Relaxed surfaces of GeSe2O6 (P-3)

Miller indices refer to the conventional cell with roughly a = 4.6 Å, c = 6.0 Å. A slab's termination, or an adsorbate's site, needn't be the most stable one. Unless it was free, the lattice is the bulk crystal's, which may come from another functional.

A (0001) slab (3 Ge, 18 O and 6 Se atoms), relaxed in r2SCAN+rVV10:
27
Lattice="4.8097 0 0 -2.4048 4.1653 0 0 0 29.3374" pbc="T T F"
Se 2.405 1.388 6.945
O 1.514 0.107 7.624
O 3.96 1.257 7.624
O 1.741 2.801 7.624
Ge 0 0 8.739
O 0.664 1.364 9.853
O -1.556 2.908 9.853
O 0.891 4.059 9.853
Se 0 2.777 10.536
Se 2.405 1.388 12.873
O 1.514 0.106 13.556
O 3.961 1.258 13.556
O 1.74 2.801 13.556
Ge 0 0 14.669
O 0.665 1.364 15.782
O -1.556 2.907 15.782
O 0.891 4.059 15.782
Se 0 2.777 16.465
Se 2.405 1.388 18.802
O 1.514 0.107 19.485
O 3.96 1.257 19.485
O 1.741 2.801 19.485
Ge 0 0 20.598
O 0.664 1.364 21.713
O -1.555 2.908 21.713
O 0.891 4.058 21.713
Se 0 2.777 22.392
